Relaxed surfaces of SbLi4N3 (Ibca)

Miller indices refer to the conventional cell with roughly a = 5.0 Å, b = 9.8 Å, c = 14.2 Å. A slab's termination, or an adsorbate's site, needn't be the most stable one. Unless it was free, the lattice is the bulk crystal's, which may come from another functional.

A (010) slab (48 Li, 36 N and 12 Sb atoms), relaxed in r2SCAN:
96
Lattice="4.862 0 0 0 14.3182 0 0 0 29.0267" pbc="T T F"
Li 4.472 3.415 7.493
Li 0.39 10.574 7.493
Li 2.269 1.219 7.678
Li 0.077 5.992 7.731
Li 2.593 8.378 7.678
Li 4.785 13.151 7.731
N 0.936 2.347 8.347
N 3.926 9.506 8.347
N 3.615 4.81 8.39
N 1.247 11.969 8.39
N 3.534 0.032 8.512
N 1.328 7.191 8.512
Li 2.458 3.241 9.517
Li 2.404 10.4 9.517
Sb 4.814 1.207 9.608
Sb 2.533 5.93 9.582
Sb 0.048 8.366 9.608
Sb 2.329 13.089 9.582
Li 0.078 3.946 9.73
Li 4.784 11.105 9.73
N 3.701 7.157 10.745
N 1.161 14.317 10.745
N 3.928 2.379 10.904
N 1.563 4.799 10.869
N 0.934 9.538 10.904
N 3.299 11.958 10.869
Li 2.431 1.305 11.659
Li 0.108 5.904 11.692
Li 2.431 8.465 11.659
Li 4.754 13.063 11.692
Li 2.853 3.593 12.037
Li 2.009 10.752 12.037
Li 0.428 3.584 12.088
Li 4.434 10.743 12.088
Li 0.023 1.272 12.432
Li 2.52 5.906 12.41
Li 4.839 8.431 12.432
Li 2.342 13.065 12.41
N 1.496 2.362 13.228
N 3.954 4.79 13.211
N 3.366 9.521 13.228
N 0.908 11.949 13.211
N 1.225 7.147 13.388
N 3.637 14.306 13.388
Sb 2.431 1.211 14.513
Li 0 3.208 14.513
Li 2.431 3.946 14.513
Sb 0 5.941 14.513
Sb 2.431 8.37 14.513
Li 0 10.367 14.513
Li 2.431 11.105 14.513
Sb 0 13.101 14.513
N 3.637 7.147 15.639
N 1.225 14.306 15.639
N 3.366 2.362 15.799
N 0.908 4.79 15.815
N 1.496 9.521 15.799
N 3.954 11.949 15.815
Li 4.839 1.272 16.595
Li 2.342 5.906 16.616
Li 0.023 8.431 16.595
Li 2.52 13.065 16.616
Li 4.434 3.584 16.939
Li 0.428 10.743 16.939
Li 2.009 3.593 16.989
Li 2.853 10.752 16.989
Li 4.754 5.904 17.335
Li 0.108 13.063 17.335
Li 2.431 1.305 17.368
Li 2.431 8.465 17.368
N 0.934 2.379 18.123
N 3.928 9.538 18.123
N 3.299 4.799 18.158
N 1.563 11.958 18.158
N 1.161 7.157 18.282
N 3.701 14.317 18.282
Li 4.784 3.946 19.297
Li 0.078 11.105 19.297
Sb 0.048 1.207 19.419
Sb 2.329 5.93 19.444
Sb 4.814 8.366 19.419
Sb 2.533 13.089 19.444
Li 2.404 3.241 19.51
Li 2.458 10.4 19.51
N 1.328 0.032 20.515
N 3.534 7.191 20.515
N 1.247 4.81 20.637
N 3.615 11.969 20.637
N 3.926 2.347 20.68
N 0.936 9.506 20.68
Li 2.593 1.219 21.348
Li 4.785 5.992 21.295
Li 2.269 8.378 21.348
Li 0.077 13.151 21.295
Li 0.39 3.415 21.534
Li 4.472 10.574 21.534

A (010) slab (48 Li, 36 N and 12 Sb atoms), relaxed in r2SCAN with the first 40 atoms held:
96
Lattice="4.862 0 0 0 14.3182 0 0 0 28.6511" pbc="T T F"
Li 4.826 1.275 11.68
Li 2.395 5.884 11.68
Li 0.036 8.434 11.68
Li 2.467 13.044 11.68
Li 2.023 3.58 12.056
Li 4.454 3.58 12.056
Li 0.408 10.739 12.056
Li 2.839 10.739 12.056
Li 2.395 1.275 12.431
Li 4.826 5.884 12.431
Li 2.467 8.434 12.431
Li 0.036 13.044 12.431
N 0.93 2.364 13.221
N 3.361 4.795 13.221
N 3.932 9.523 13.221
N 1.501 11.954 13.221
N 3.646 0 13.389
N 1.215 7.159 13.389
Sb 0 1.215 14.513
Li 2.431 3.213 14.513
Li 0 3.946 14.513
Sb 2.431 5.944 14.513
Sb 0 8.374 14.513
Li 2.431 10.372 14.513
Li 0 11.105 14.513
Sb 2.431 13.103 14.513
N 1.215 0 15.638
N 3.646 7.159 15.638
N 3.932 2.364 15.805
N 1.501 4.795 15.805
N 0.93 9.523 15.805
N 3.361 11.954 15.805
Li 2.467 1.275 16.596
Li 0.036 5.884 16.596
Li 2.395 8.434 16.596
Li 4.826 13.044 16.596
Li 0.408 3.58 16.971
Li 2.839 3.58 16.971
Li 2.023 10.739 16.971
Li 4.454 10.739 16.971
Li 2.894 3.278 7.404
Li 0.463 3.881 7.404
Li 1.968 10.437 7.404
Li 4.399 11.04 7.404
Li 0.126 1.128 7.536
Li 2.557 6.031 7.536
Li 4.736 8.287 7.536
Li 2.305 13.19 7.536
N 1.391 2.409 8.275
N 3.822 4.75 8.275
N 3.47 9.568 8.275
N 1.04 11.909 8.275
N 3.646 0 8.406
N 1.215 7.159 8.406
Sb 2.422 1.227 9.531
Sb 4.853 5.932 9.531
Sb 2.44 8.386 9.531
Sb 0.009 13.091 9.531
Li 4.844 3.178 9.686
Li 2.413 3.981 9.686
Li 0.018 10.337 9.686
Li 2.449 11.141 9.686
N 1.215 0 10.631
N 3.646 7.159 10.631
N 3.343 2.377 10.822
N 0.912 4.782 10.822
N 1.519 9.536 10.822
N 3.95 11.942 10.822
Li 0.014 1.325 17.406
Li 2.445 5.834 17.406
Li 4.848 8.484 17.406
Li 2.417 12.993 17.406
N 1.534 2.351 18.091
N 3.965 4.808 18.091
N 3.328 9.51 18.091
N 0.897 11.967 18.091
N 3.646 0 18.183
N 1.215 7.159 18.183
Sb 2.469 1.186 19.388
Sb 0.038 5.973 19.388
Sb 2.393 8.345 19.388
Sb 4.824 13.132 19.388
Li 0.167 3.287 19.496
Li 2.598 3.872 19.496
Li 4.695 10.446 19.496
Li 2.264 11.031 19.496
N 1.215 0 20.489
N 3.579 2.313 20.516
N 1.148 4.846 20.516
N 3.646 7.159 20.489
N 1.283 9.472 20.516
N 3.714 12.005 20.516
Li 0.09 1.361 21.378
Li 2.521 5.798 21.378
Li 4.772 8.52 21.378
Li 2.341 12.957 21.378

A (001) slab (32 Li, 24 N and 8 Sb atoms), relaxed in r2SCAN:
64
Lattice="4.862 0 0 0 9.8312 0 0 0 28.5982" pbc="T T F"
Li 4.473 4.778 7.447
Li 2.82 9.694 7.447
Li 2.264 2.476 7.919
Li 0.167 7.392 7.919
N 0.914 3.767 8.435
N 1.517 8.683 8.435
N 3.68 1.206 8.455
N 3.613 6.121 8.455
Li 2.4 4.642 9.362
Li 0.031 9.558 9.362
Sb 4.763 2.467 9.492
Sb 2.53 7.383 9.492
Li 2.409 0.323 9.636
Li 0.022 5.239 9.636
N 1.121 1.357 10.72
N 3.594 3.619 10.729
N 1.31 6.273 10.72
N 3.699 8.534 10.729
Sb 2.377 2.459 11.921
Sb 0.054 7.375 11.921
Li 4.792 0.353 11.962
Li 2.501 5.269 11.962
Li 0.003 4.498 12.064
Li 2.428 9.414 12.064
N 3.325 1.168 13.065
N 1.489 3.746 13.104
N 3.968 6.083 13.065
N 0.942 8.662 13.104
Li 4.831 2.46 13.944
Li 2.462 7.375 13.944
Li 2.008 0.007 14.32
Li 4.439 0.007 14.278
Li 0.423 4.922 14.32
Li 2.854 4.922 14.278
Li 2.4 2.46 14.654
Li 0.031 7.375 14.654
N 0.894 1.168 15.533
N 3.92 3.746 15.494
N 1.537 6.083 15.533
N 3.373 8.662 15.494
Li 2.434 4.498 16.534
Li 4.859 9.414 16.534
Li 2.361 0.353 16.636
Li 0.07 5.269 16.636
Sb 4.808 2.459 16.677
Sb 2.485 7.375 16.677
N 3.552 1.357 17.878
N 1.163 3.619 17.869
N 3.741 6.273 17.878
N 1.268 8.534 17.869
Li 4.84 0.323 18.962
Li 2.453 5.239 18.962
Sb 2.332 2.467 19.107
Sb 0.099 7.383 19.107
Li 4.831 4.642 19.236
Li 2.462 9.558 19.236
N 1.249 1.206 20.143
N 1.182 6.121 20.143
N 3.345 3.767 20.164
N 3.948 8.683 20.164
Li 4.695 2.476 20.679
Li 2.598 7.392 20.679
Li 2.042 4.778 21.152
Li 0.389 9.694 21.152

A (123) slab (64 Li, 48 N and 16 Sb atoms), relaxed in r2SCAN:
128
Lattice="9.0181 0 0 -2.7375 13.5541 0 0 0 24.6434" pbc="T T F"
Li -1.535 8.47 7.196
Li 0.956 10.391 7.212
Sb -2.141 11.988 7.155
Li 5.021 6.271 7.322
Li 2.053 7.332 7.386
Li 2.911 0.509 7.648
Li 3.646 12.778 7.606
Li 0.018 1.661 7.728
Li 2.67 4.187 7.74
Sb 4.329 9.631 7.687
N 6.268 10.021 7.891
N 0.364 8.606 7.951
N 2.89 10.876 7.976
N -0.347 11.923 7.994
N 4.926 0.607 8.094
N 3.925 7.787 8.121
N 1.89 2.312 8.208
N 7.041 6.45 8.159
N 5.598 13.286 8.176
N 7.699 3.118 8.286
Li 0.445 3.915 8.251
N 4.52 4.568 8.26
Li 4.17 2.466 8.388
N 1.404 5.647 8.398
Li 6.682 1.468 8.475
Li 1.55 12.312 8.581
Sb 6.429 4.534 8.802
Sb -0.087 6.864 8.794
Li -0.643 10.081 8.893
Li 3.306 6.056 9.078
Li 5.833 7.67 9.139
Li 1.977 9.155 9.116
Li -0.357 12.441 9.909
Li 5.026 0.586 10.076
Li 6.126 10.188 10.071
Li 3.34 11.172 10.087
Sb 1.925 2.06 10.16
Sb 5.616 13.312 10.206
Li 7.874 2.84 10.365
Li 4.232 4.191 10.406
Li 1.548 5.193 10.404
Li 3.864 7.965 10.584
N 1.632 12.361 10.719
N 6.965 1.045 10.763
N 3.78 2.122 10.831
N 6.354 4.415 10.799
N 1.231 0.236 10.851
N -0.13 6.954 10.859
N -0.753 10.211 10.931
N 0.709 3.473 11.035
N 5.756 8.3 10.985
N 3.222 6.051 11.091
N 2.536 9.35 11.094
N 5.154 11.602 11.079
Li 5.715 2.481 11.365
Li -0.918 5.145 11.405
Li 5.419 6.169 11.39
Li 1.726 7.542 11.402
Sb -1.396 8.377 11.606
Sb 1.146 10.665 11.586
Li 3.458 0.249 11.77
Li 3.447 12.861 11.847
Li 4.532 9.866 11.855
Li -1.922 11.569 11.896
Li 3.778 2.603 12.747
Li 7.427 1.311 12.797
Li 6.342 4.306 12.789
Li 1.135 0.37 12.874
Sb 3.252 5.796 13.038
Sb 0.71 3.507 13.057
Li 0.13 6.63 13.241
Li 2.773 9.028 13.238
Li 5.455 8.004 13.253
Li 5.159 11.692 13.279
N -0.68 4.823 13.549
N 5.72 2.571 13.564
N -1.366 8.121 13.552
N 1.147 10.699 13.609
N 2.609 3.962 13.713
N 5.118 5.872 13.659
N 3.363 0.382 13.792
N 1.986 7.218 13.784
N 4.52 9.758 13.845
N -1.924 12.05 13.812
N 0.224 1.812 13.924
N 3.909 13.127 13.881
Li 7.01 6.207 14.059
Li 0.308 8.98 14.239
Li 6.642 9.981 14.237
Li 3 11.332 14.278
Sb 5.258 0.86 14.437
Sb -0.069 12.113 14.484
Li 8.586 0.033 14.567
Li 7.534 3 14.557
Li 4.748 3.984 14.573
Li 2.213 1.731 14.734
Li -0.121 5.017 15.527
Li 5.041 6.502 15.505
Li -1.45 8.116 15.565
Li 2.499 4.092 15.751
Sb 1.943 7.309 15.849
Sb 4.445 9.639 15.841
Li 0.306 1.861 16.062
N 0.452 8.526 16.245
Li 4.192 12.705 16.168
Li -2.314 11.706 16.256
N 6.354 9.605 16.384
Li 1.411 10.257 16.392
N 3.175 11.054 16.358
N -0.034 11.86 16.435
N 8.686 0.011 16.55
N 5.276 0.886 16.468
N 6.949 6.385 16.523
N 3.833 7.723 16.484
N 2.203 2.249 16.649
N 7.984 3.296 16.667
N 1.492 5.566 16.693
N 4.606 4.151 16.753
Li -0.814 9.985 16.903
Li 1.838 12.511 16.915
Li 1.682 0.109 16.996
Li 7.228 1.394 17.038
Sb 6.545 4.541 16.956
Li -0.197 6.84 17.257
Li 5.853 7.902 17.322
Li 0.9 3.781 17.431
Li 3.39 5.703 17.447
Sb 3.997 2.185 17.489

A (112) slab (48 Li, 36 N and 12 Sb atoms), relaxed in r2SCAN:
96
Lattice="9.0181 0 0 -4.0482 10.1933 0 0 0 24.8229" pbc="T T F"
Li 3.636 2.9 7.178
Li 4.161 10.163 7.212
N 2.991 1.011 7.273
Li 1.399 2.228 7.366
N -0.437 1.71 7.47
Li 5.955 4.951 7.463
Li 4.989 1.114 7.57
Li 3.042 5.86 7.732
N 5.467 3.049 7.852
Li -0.482 7.048 7.861
N 2.357 3.955 8.204
N -1.011 4.906 8.279
Sb 5.381 7.977 8.306
Sb 7.366 2.916 8.369
Li 2.01 8.735 8.502
N 1.42 6.906 8.639
N 4.889 6.118 8.718
Sb 2.953 0.04 8.949
Li 4.279 4.204 9.03
Sb 0.902 5.021 8.96
N -1.727 8.241 9.046
N 3.982 9.149 9.09
Li -0.104 0.838 9.35
Li -2.161 5.897 9.545
N 0.809 10.083 9.51
Li 5.224 2.077 9.825
Li 3.193 7.07 9.811
Li 2.546 2.91 9.97
Li 0.424 8.027 9.97
Li 6.739 0.17 10.173
N 1.721 1.083 10.227
N 7.365 2.161 10.23
N 4.221 3.586 10.93
Li 4.919 5.593 10.934
Li 0.104 2.677 11.039
N 0.89 4.542 10.967
Li -1.9 7.866 11.126
Li 6.454 3.677 11.283
Li 4.437 8.792 11.296
N -2.222 5.798 11.507
Li 0.747 10.037 11.518
Li 2.761 4.945 11.6
N 3.603 6.771 11.825
N 0.295 7.666 11.954
Li 7.378 1.477 12.092
Sb -0.344 5.711 12.094
Sb 1.711 0.602 12.183
N 2.722 9.783 12.273
Sb 2.221 7.916 12.64
N -2.838 8.929 12.55
Sb 4.276 2.807 12.729
Li 5.572 7.041 12.731
N 3.637 0.853 12.869
N 0.329 1.748 12.998
Li 1.171 3.574 13.223
N 6.154 2.721 13.316
Li -0.863 8.675 13.305
Li 6.496 4.841 13.54
Li 4.465 9.92 13.527
Li 5.832 0.653 13.697
Li 3.828 5.842 13.784
Li -0.987 2.926 13.889
N 3.042 3.977 13.856
N -0.289 4.932 13.893
N 5.585 6.358 14.593
N 2.211 7.436 14.596
Li -2.807 8.348 14.65
Li 3.508 0.492 14.853
Li 1.386 5.609 14.852
Li 0.739 1.449 15.012
Li -1.292 6.442 14.998
Li 6.093 2.622 15.278
N -0.925 8.629 15.313
Li 4.036 7.681 15.472
N 4.919 9.563 15.733
N 5.659 0.277 15.777
Li -0.347 4.315 15.793
Sb 3.03 3.497 15.863
Sb 0.979 8.479 15.874
N 8.061 2.401 16.105
N 2.512 1.612 16.184
Li -2.126 9.977 16.321
Sb 7.569 0.542 16.517
N 4.943 3.613 16.544
Sb 5.584 5.603 16.453
N 1.575 4.564 16.619
Li 4.414 1.471 16.962
N -1.535 5.47 16.971
Li 0.89 2.659 17.09
Li -1.057 7.405 17.252
Li 6.995 3.567 17.36
N 4.369 6.809 17.352
Li 2.533 6.291 17.457
N 0.941 7.508 17.55
Li 0.296 5.619 17.645
Li 4.741 8.549 17.611
